Relaxed structures from a DFT study of the reaction SiH4 → SiH3* + H* on bare Ru(0001)

They can include metastable forms and reference structures, such as a clean host or a free molecule. Learned potentials proposed many of the starting structures, and made any amorphous part.

A slab (H4Ru64Si), relaxed in r2SCAN+rVV10 with the first 32 atoms held:
69
Lattice="10.788 0 0 -5.394 9.3427 0 0 0 22.5" pbc="T T F"
Ru 0 1.557 6
Ru 2.697 1.557 6
Ru 5.394 1.557 6
Ru 8.091 1.557 6
Ru -1.348 3.893 6
Ru 1.348 3.893 6
Ru 4.045 3.893 6
Ru 6.743 3.893 6
Ru -2.697 6.228 6
Ru 0 6.228 6
Ru 2.697 6.228 6
Ru 5.394 6.228 6
Ru -4.045 8.564 6
Ru -1.348 8.564 6
Ru 1.348 8.564 6
Ru 4.045 8.564 6
Ru 1.348 0.779 8.126
Ru 4.045 0.779 8.126
Ru 6.743 0.779 8.126
Ru 9.44 0.779 8.126
Ru 0 3.114 8.126
Ru 2.697 3.114 8.126
Ru 5.394 3.114 8.126
Ru 8.091 3.114 8.126
Ru -1.348 5.45 8.126
Ru 1.348 5.45 8.126
Ru 4.045 5.45 8.126
Ru 6.743 5.45 8.126
Ru -2.697 7.786 8.126
Ru 0 7.786 8.126
Ru 2.697 7.786 8.126
Ru 5.394 7.786 8.126
Ru 5.392 1.554 10.245
Ru -1.347 3.891 10.247
Ru 1.342 3.892 10.247
Ru 4.039 3.897 10.246
Ru 6.745 3.896 10.245
Ru -2.699 6.235 10.248
Ru -0.002 6.23 10.215
Ru 2.694 6.235 10.247
Ru -1.355 8.563 10.248
Ru 1.351 8.564 10.247
Ru -0.003 1.554 10.26
Ru 2.699 1.561 10.268
Ru 8.084 1.561 10.268
Ru 5.392 6.224 10.267
Ru -4.051 8.567 10.259
Ru 4.047 8.569 10.26
Ru 1.354 0.785 12.301
Ru 4.027 0.796 12.299
Ru 6.754 0.795 12.299
Ru 9.429 0.785 12.301
Ru -0.003 3.075 12.299
Ru 2.698 3.096 12.3
Ru 5.39 3.117 12.297
Ru 8.082 3.097 12.299
Ru 4.062 5.458 12.299
Ru 6.718 5.457 12.299
Ru -2.736 7.808 12.3
Ru 2.729 7.808 12.299
Ru 5.391 7.778 12.3
Ru -1.435 5.404 12.396
Ru 1.427 5.404 12.396
Ru -0.003 7.884 12.396
H -1.693 5.258 14.023
H 1.683 5.255 14.022
H -0.002 8.182 14.022
Si -0.003 6.231 14.052
H -0.002 6.231 15.531

A slab (H4Ru64Si), relaxed in r2SCAN+rVV10 with the first 32 atoms held:
69
Lattice="10.788 0 0 -5.394 9.3427 0 0 0 22.5" pbc="T T F"
Ru 0 1.557 6
Ru 2.697 1.557 6
Ru 5.394 1.557 6
Ru 8.091 1.557 6
Ru -1.348 3.893 6
Ru 1.348 3.893 6
Ru 4.045 3.893 6
Ru 6.743 3.893 6
Ru -2.697 6.228 6
Ru 0 6.228 6
Ru 2.697 6.228 6
Ru 5.394 6.228 6
Ru -4.045 8.564 6
Ru -1.348 8.564 6
Ru 1.348 8.564 6
Ru 4.045 8.564 6
Ru 1.348 0.779 8.126
Ru 4.045 0.779 8.126
Ru 6.743 0.779 8.126
Ru 9.44 0.779 8.126
Ru 0 3.114 8.126
Ru 2.697 3.114 8.126
Ru 5.394 3.114 8.126
Ru 8.091 3.114 8.126
Ru -1.348 5.45 8.126
Ru 1.348 5.45 8.126
Ru 4.045 5.45 8.126
Ru 6.743 5.45 8.126
Ru -2.697 7.786 8.126
Ru 0 7.786 8.126
Ru 2.697 7.786 8.126
Ru 5.394 7.786 8.126
Ru -0.002 1.558 10.215
Ru 2.694 1.563 10.248
Ru 8.089 1.564 10.248
Ru -1.356 3.891 10.248
Ru 1.35 3.892 10.247
Ru -0.002 6.225 10.245
Ru -4.052 8.563 10.248
Ru -1.355 8.568 10.246
Ru 1.351 8.568 10.245
Ru 4.047 8.563 10.247
Ru 5.392 1.553 10.267
Ru 4.047 3.897 10.26
Ru 6.737 3.896 10.259
Ru -2.694 6.233 10.267
Ru 2.69 6.233 10.267
Ru 5.391 6.225 10.26
Ru 4.062 0.786 12.3
Ru 6.717 0.785 12.299
Ru 2.731 3.138 12.299
Ru 5.392 3.107 12.3
Ru 8.053 3.137 12.3
Ru -1.367 5.469 12.3
Ru 1.36 5.467 12.299
Ru 4.036 5.457 12.301
Ru 6.748 5.456 12.3
Ru 5.392 7.746 12.299
Ru -2.695 7.768 12.299
Ru -0.003 7.789 12.297
Ru 2.688 7.769 12.299
Ru 1.426 0.735 12.394
Ru 9.354 0.732 12.396
Ru -0.002 3.213 12.396
H 1.66 0.598 14.028
H 9.11 0.578 14.026
H 0.016 3.524 14.019
Si -0.008 1.562 14.054
H -0.011 1.567 15.532

A slab (H4Ru64Si), relaxed in r2SCAN+rVV10 with the first 32 atoms held:
69
Lattice="10.788 0 0 -5.394 9.3427 0 0 0 22.5" pbc="T T F"
Ru 0 1.557 6
Ru 2.697 1.557 6
Ru 5.394 1.557 6
Ru 8.091 1.557 6
Ru -1.348 3.893 6
Ru 1.348 3.893 6
Ru 4.045 3.893 6
Ru 6.743 3.893 6
Ru -2.697 6.228 6
Ru 0 6.228 6
Ru 2.697 6.228 6
Ru 5.394 6.228 6
Ru -4.045 8.564 6
Ru -1.348 8.564 6
Ru 1.348 8.564 6
Ru 4.045 8.564 6
Ru 1.348 0.779 8.126
Ru 4.045 0.779 8.126
Ru 6.743 0.779 8.126
Ru 9.44 0.779 8.126
Ru 0 3.114 8.126
Ru 2.697 3.114 8.126
Ru 5.394 3.114 8.126
Ru 8.091 3.114 8.126
Ru -1.348 5.45 8.126
Ru 1.348 5.45 8.126
Ru 4.045 5.45 8.126
Ru 6.743 5.45 8.126
Ru -2.697 7.786 8.126
Ru 0 7.786 8.126
Ru 2.697 7.786 8.126
Ru 5.394 7.786 8.126
Ru -0.004 1.556 10.246
Ru 2.696 1.557 10.246
Ru -2.701 6.228 10.249
Ru -0.007 6.232 10.245
Ru 2.7 6.232 10.245
Ru 5.394 6.227 10.248
Ru -4.048 8.576 10.222
Ru 5.397 1.561 10.256
Ru 8.085 1.56 10.256
Ru -1.351 3.899 10.256
Ru 1.347 3.891 10.25
Ru 4.044 3.899 10.255
Ru 6.74 3.888 10.263
Ru -1.348 8.571 10.25
Ru 1.346 8.56 10.267
Ru 4.04 8.571 10.251
Ru 4.075 0.793 12.301
Ru 6.739 0.772 12.3
Ru 9.405 0.792 12.302
Ru -0.02 3.128 12.314
Ru 2.708 3.128 12.314
Ru 5.382 3.115 12.298
Ru 8.098 3.116 12.299
Ru -1.343 5.43 12.298
Ru 4.034 5.431 12.297
Ru 6.74 5.403 12.298
Ru 1.344 5.462 12.296
Ru 0.018 7.788 12.299
Ru 2.671 7.788 12.298
Ru 1.345 0.848 12.389
Ru -2.632 7.743 12.387
Ru 5.322 7.743 12.387
H 1.348 2.302 13.44
H -2.507 7.519 14.038
H 5.196 7.519 14.037
Si -4.048 8.577 14.075
H -4.047 8.612 15.558

A slab (H4Ru64Si), relaxed in r2SCAN+rVV10 with the first 32 atoms held:
69
Lattice="10.788 0 0 -5.394 9.3427 0 0 0 22.5" pbc="T T F"
Ru 0 1.557 6
Ru 2.697 1.557 6
Ru 5.394 1.557 6
Ru 8.091 1.557 6
Ru -1.348 3.893 6
Ru 1.348 3.893 6
Ru 4.045 3.893 6
Ru 6.743 3.893 6
Ru -2.697 6.228 6
Ru 0 6.228 6
Ru 2.697 6.228 6
Ru 5.394 6.228 6
Ru -4.045 8.564 6
Ru -1.348 8.564 6
Ru 1.348 8.564 6
Ru 4.045 8.564 6
Ru 1.348 0.779 8.126
Ru 4.045 0.779 8.126
Ru 6.743 0.779 8.126
Ru 9.44 0.779 8.126
Ru 0 3.114 8.126
Ru 2.697 3.114 8.126
Ru 5.394 3.114 8.126
Ru 8.091 3.114 8.126
Ru -1.348 5.45 8.126
Ru 1.348 5.45 8.126
Ru 4.045 5.45 8.126
Ru 6.743 5.45 8.126
Ru -2.697 7.786 8.126
Ru 0 7.786 8.126
Ru 2.697 7.786 8.126
Ru 5.394 7.786 8.126
Ru -1.351 3.88 10.228
Ru -2.707 6.226 10.237
Ru 0.007 6.225 10.236
Ru -4.059 8.572 10.228
Ru -1.351 8.575 10.238
Ru 1.359 8.573 10.228
Ru 0.004 1.562 10.268
Ru 2.699 1.551 10.256
Ru 5.388 1.552 10.255
Ru 8.083 1.562 10.267
Ru 1.342 3.903 10.256
Ru 4.043 3.894 10.25
Ru 6.744 3.901 10.255
Ru 2.686 6.23 10.255
Ru 5.401 6.23 10.256
Ru 4.044 8.559 10.267
Ru 1.338 0.8 12.299
Ru 4.041 0.828 12.306
Ru 6.749 0.798 12.299
Ru 9.436 0.781 12.302
Ru 0.009 3.1 12.299
Ru 2.689 3.115 12.298
Ru 5.394 3.115 12.297
Ru 8.078 3.099 12.298
Ru 1.385 5.429 12.306
Ru 6.698 5.429 12.306
Ru 4.041 5.457 12.298
Ru 2.714 7.787 12.298
Ru 5.371 7.784 12.299
Ru -1.355 5.389 12.385
Ru -2.756 7.821 12.385
Ru 0.05 7.823 12.385
H -1.38 5.123 14.032
H -2.954 7.941 14.043
H 0.262 7.974 14.034
Si -1.347 7.005 14.088
H -1.343 7.001 15.566
